Relaxed structures: I41/amd WB(112) on I-4 Ni3P(100)

1 cell of WB(112) on 1 of Ni3P(100), with [1-10] along [001]; the film is strained by +1.6% and −2.3% in the plane and +0.1% along its normal. The learned potential PET-MAD placed the film on the substrate, for up to three pairs of terminations. DFT then relaxed up to 6 Å on each side of the interface, with the rest of the substrate held and the rest of the film rigid, and the same atoms of each slab alone.

The interface (24 B, 36 Ni, 12 P and 24 W atoms), relaxed in r2SCAN+rVV10:
96
Lattice="4.317 0 0 0 8.8444 0 0 0 38.4" pbc="T T F"
P 3.195 6.288 6.736
Ni 1.03 5.646 6.783
Ni 0.146 0.736 7.201
Ni 2.172 8.129 7.383
Ni 3.322 4.198 7.462
Ni 2.152 1.914 7.811
P 1.167 3.877 8.012
Ni 0.027 7.311 8.32
P 3.283 0.425 8.868
Ni 2.232 5.891 8.876
Ni 4.286 2.471 9.162
Ni 1.149 0.275 9.57
Ni 0.031 5.042 9.702
Ni 2.172 3.462 9.978
P 0.997 6.918 10.317
Ni 3.135 7.668 10.471
Ni 3.14 1.222 10.995
P 0.995 1.925 11.12
Ni 2.211 5.383 11.412
Ni 4.277 3.747 11.695
Ni 1.18 8.558 11.908
Ni 4.296 6.371 12.204
P 3.321 8.418 12.618
Ni 2.18 2.935 12.666
Ni 0.021 1.487 13.191
P 1.162 4.849 13.239
Ni 2.137 6.896 13.653
Ni 3.337 4.704 13.96
Ni 2.119 0.675 14.147
Ni 0.046 7.862 14.447
P 3.159 2.51 14.702
Ni 1.002 3.223 14.843
Ni 0.975 5.603 15.433
P 3.156 6.313 15.558
Ni 0.037 1 15.822
Ni 2.154 8.201 16.134
Ni 3.417 4.053 16.336
Ni 2.126 1.926 16.641
P 1.196 3.888 17.043
Ni 0.046 7.514 16.963
Ni 2.27 5.767 17.572
P 3.373 0.539 17.739
Ni 0.015 2.452 18.286
Ni 1.278 0.392 18.554
Ni 0.024 4.995 18.647
P 1.051 7.008 18.754
Ni 2.206 3.369 19.007
Ni 3.19 7.61 19.154
B 1.092 1.796 20.086
B 4.252 6.143 20.322
W 3.253 1.098 20.427
W 2.118 5.49 20.495
W 4.299 3.728 20.881
B 2.142 3.034 20.993
W 1.053 8.19 20.956
B 3.212 7.465 21.124
B 3.226 2.31 22.358
B 2.14 6.73 22.403
W 1.077 1.633 22.544
W 4.306 6.037 22.592
W 2.144 4.283 23.001
W 3.229 8.738 23.009
B 4.301 3.606 23.175
B 1.071 8.022 23.22
B 1.07 2.869 24.516
B 4.299 7.3 24.528
W 3.231 2.191 24.696
W 2.143 6.61 24.711
W 1.071 0.443 25.144
W 4.306 4.845 25.158
B 2.146 4.145 25.34
B 3.225 8.568 25.34
B 3.224 3.436 26.669
B 2.147 7.858 26.669
W 1.065 2.735 26.849
W 4.303 7.159 26.85
W 3.23 0.984 27.292
W 2.138 5.406 27.292
B 1.066 0.284 27.463
B 4.301 4.706 27.463
B 1.067 3.974 28.838
B 4.298 8.397 28.839
W 3.231 3.268 28.998
W 2.136 7.693 28.997
W 1.08 1.534 29.375
W 4.287 5.958 29.374
B 3.226 0.827 29.574
B 2.139 5.249 29.57
W 1.089 3.833 31.086
W 4.282 8.255 31.085
W 3.236 2.067 31.384
W 2.132 6.488 31.383
B 2.1 0.056 31.476
B 3.268 4.477 31.481
B 1.085 1.46 31.716
B 4.281 5.881 31.717

The strained slab of I41/amd WB(112) alone (24 B and 24 W atoms), relaxed in r2SCAN+rVV10:
48
Lattice="4.317 0 0 0 8.8444 0 0 0 25.6" pbc="T T F"
B 1.087 1.69 7.05
B 4.31 6.112 7.05
B 2.128 3.097 7.257
B 3.269 7.519 7.259
W 3.237 1.062 7.4
W 2.16 5.484 7.4
W 4.307 3.734 7.689
W 1.09 8.156 7.69
B 3.246 2.329 9.202
B 2.151 6.752 9.202
W 1.102 1.629 9.416
W 4.295 6.052 9.416
W 2.146 4.322 9.773
W 3.251 8.745 9.773
B 4.31 3.622 9.946
B 1.087 8.044 9.946
B 1.077 2.887 11.318
B 0.002 7.309 11.319
W 3.242 2.194 11.488
W 2.155 6.617 11.488
W 1.077 0.435 11.957
W 0.003 4.857 11.957
B 2.16 4.137 12.136
B 3.238 8.559 12.136
B 3.237 3.428 13.465
B 2.16 7.85 13.465
W 1.079 2.727 13.645
W 0 7.151 13.646
W 3.243 0.976 14.088
W 2.152 5.398 14.088
B 1.08 0.276 14.259
B 4.315 4.698 14.26
B 1.08 3.966 15.634
B 4.311 8.389 15.635
W 3.245 3.26 15.794
W 2.15 7.685 15.793
W 1.093 1.526 16.171
W 4.3 5.95 16.171
B 3.239 0.819 16.37
B 2.152 5.241 16.367
W 1.102 3.825 17.882
W 4.295 8.247 17.882
W 3.249 2.059 18.181
W 2.146 6.479 18.18
B 2.113 0.048 18.273
B 3.282 4.469 18.277
B 1.098 1.452 18.512
B 4.294 5.873 18.514

The interface (24 B, 36 Ni, 12 P and 24 W atoms), relaxed in r2SCAN+rVV10:
96
Lattice="4.317 0 0 0 8.8444 0 0 0 38.4" pbc="T T F"
Ni 3.401 4.179 6.58
Ni 2.245 2.032 6.918
P 1.21 4.075 6.885
Ni 4.223 7.16 7.2
P 3.422 0.341 7.476
Ni 2.168 5.882 7.681
Ni 0.069 2.45 7.99
Ni 1.215 0.226 8.266
Ni 4.313 5.095 8.603
Ni 2.208 3.48 8.873
P 0.996 6.961 9.103
Ni 3.107 7.666 9.273
Ni 3.163 1.199 9.744
P 1.029 1.884 9.889
Ni 2.214 5.412 10.227
Ni 4.29 3.704 10.518
Ni 1.174 8.581 10.693
Ni 4.312 6.385 11.004
P 3.319 8.438 11.4
Ni 2.179 2.91 11.455
Ni 0.021 1.487 11.967
P 1.162 4.849 12.015
Ni 2.137 6.896 12.428
Ni 3.338 4.709 12.725
Ni 2.119 0.679 12.928
Ni 0.04 7.857 13.236
P 3.155 2.522 13.489
Ni 0.979 3.231 13.629
Ni 0.969 5.642 14.19
P 3.152 6.349 14.34
Ni 0.01 0.956 14.6
Ni 2.109 8.176 14.915
Ni 3.317 4.143 15.087
Ni 2.14 1.895 15.402
P 1.142 4.053 15.743
Ni 0.003 7.337 15.912
Ni 2.191 5.984 16.377
P 3.315 0.362 16.518
Ni 0.029 2.412 16.724
Ni 1.185 0.165 17.249
Ni 0.041 5.135 17.339
Ni 2.348 3.599 17.453
P 1.011 6.959 18.053
Ni 3.265 7.718 18.306
P 1.316 2.012 18.378
Ni 3.391 1.329 18.809
Ni 2.363 5.475 18.879
Ni 0.123 3.695 19.259
B 2.329 6.897 20.292
B 3.4 2.356 20.496
W 0.166 6.141 20.474
W 1.254 1.639 20.711
B 1.239 8.092 21.007
W 2.335 4.362 21.062
W 3.398 8.758 21.07
B 0.182 3.642 21.225
B 0.173 7.289 22.476
B 1.248 2.916 22.551
W 2.316 6.604 22.673
W 3.408 2.199 22.759
W 0.163 4.89 23.149
W 1.244 0.414 23.167
B 2.323 4.191 23.343
B 3.408 8.57 23.332
B 3.405 3.458 24.672
B 2.32 7.847 24.657
W 0.157 7.176 24.84
W 1.25 2.759 24.861
W 3.397 0.993 25.302
W 2.318 5.431 25.287
B 1.24 0.292 25.483
B 0.162 4.714 25.483
B 1.24 4.006 26.811
B 0.162 8.427 26.812
W 3.398 3.304 26.992
W 2.319 7.729 26.993
W 1.245 1.554 27.435
W 0.154 5.975 27.435
B 3.399 0.854 27.605
B 2.317 5.276 27.606
B 2.314 0.122 28.982
B 3.399 4.543 28.981
W 1.247 3.837 29.14
W 0.152 8.262 29.14
W 3.412 2.103 29.518
W 2.302 6.528 29.517
B 1.242 1.396 29.717
B 0.154 5.819 29.713
W 3.422 4.403 31.229
W 2.297 8.825 31.228
W 1.251 2.637 31.527
W 0.148 7.057 31.526
B 0.116 0.626 31.619
B 1.284 5.046 31.624
B 3.417 2.03 31.859
B 2.296 6.451 31.86

The interface (24 B, 36 Ni, 12 P and 24 W atoms), relaxed in r2SCAN+rVV10:
96
Lattice="4.317 0 0 0 8.8444 0 0 0 38.4" pbc="T T F"
Ni 2.088 0.785 6.645
P 3.296 2.484 6.77
Ni 0.014 7.9 6.861
Ni 1.065 3.146 7.054
P 3.157 6.294 7.543
Ni 1.03 5.646 7.59
Ni 0.072 1.024 8.026
Ni 3.3 4.184 8.212
Ni 2.099 8.048 8.306
Ni 2.21 1.985 8.851
P 1.157 4.016 9.095
Ni 4.299 7.286 9.267
P 3.307 0.39 9.803
Ni 2.205 5.877 9.756
Ni 4.314 2.51 10.176
Ni 1.151 0.282 10.488
Ni 4.289 5.062 10.657
Ni 2.187 3.45 10.983
P 0.983 6.924 11.239
Ni 3.108 7.645 11.408
Ni 3.137 1.191 11.947
P 0.996 1.9 12.087
Ni 2.198 5.409 12.339
Ni 4.277 3.743 12.647
Ni 1.18 8.558 12.851
Ni 4.296 6.371 13.147
Ni 2.18 2.935 13.609
P 3.321 8.418 13.561
Ni 0.015 1.48 14.125
P 1.153 4.84 14.185
Ni 2.164 6.864 14.536
Ni 3.311 4.696 15.046
Ni 2.125 0.645 15.126
Ni 0.024 7.811 15.395
P 3.11 2.537 15.642
Ni 0.936 3.215 15.741
Ni 1.148 5.553 16.307
Ni 0.057 1.05 16.667
P 3.386 6.274 16.702
Ni 1.977 7.834 16.889
Ni 2.151 2.177 17.625
P 0.846 3.926 17.918
P 3.107 0.266 18.176
Ni 2.982 4.627 18.264
Ni 0.889 6.053 18.602
Ni 0.903 8.808 18.828
Ni 4.185 2.425 19.137
Ni 3.073 7.028 19.109
B 2.054 5.442 20.214
B 0.939 1.111 20.408
W 3.077 0.387 20.601
W 4.199 4.799 20.58
W 2.014 3.095 20.955
W 0.931 7.464 21.002
B 4.157 2.37 21.129
B 3.091 6.765 21.107
B 3.088 1.664 22.482
B 4.171 6.051 22.475
W 2.023 5.362 22.641
W 0.928 0.947 22.674
W 4.178 3.628 23.095
W 3.093 8.026 23.108
B 2.015 2.938 23.252
B 0.932 7.345 23.277
B 0.934 2.204 24.611
B 2.015 6.604 24.607
W 3.087 1.511 24.79
W 4.177 5.926 24.79
W 2.014 4.175 25.238
W 0.932 8.592 25.247
B 4.171 3.462 25.428
B 3.093 7.884 25.428
B 3.093 2.752 26.757
B 4.17 7.175 26.756
W 0.933 2.054 26.938
W 2.012 6.474 26.937
W 3.085 0.301 27.38
W 4.176 4.723 27.38
B 2.013 4.024 27.55
B 0.931 8.445 27.551
B 0.927 3.292 28.927
B 2.013 7.713 28.926
W 3.083 2.587 29.084
W 4.178 7.007 29.085
W 0.916 0.853 29.462
W 2.026 5.273 29.463
B 3.085 0.144 29.658
B 4.173 4.566 29.662
W 0.911 3.15 31.173
W 2.035 7.572 31.174
W 3.079 1.382 31.471
W 4.182 5.806 31.472
B 3.046 3.795 31.564
B 4.215 8.216 31.569
B 0.91 0.776 31.805
B 2.031 5.199 31.804
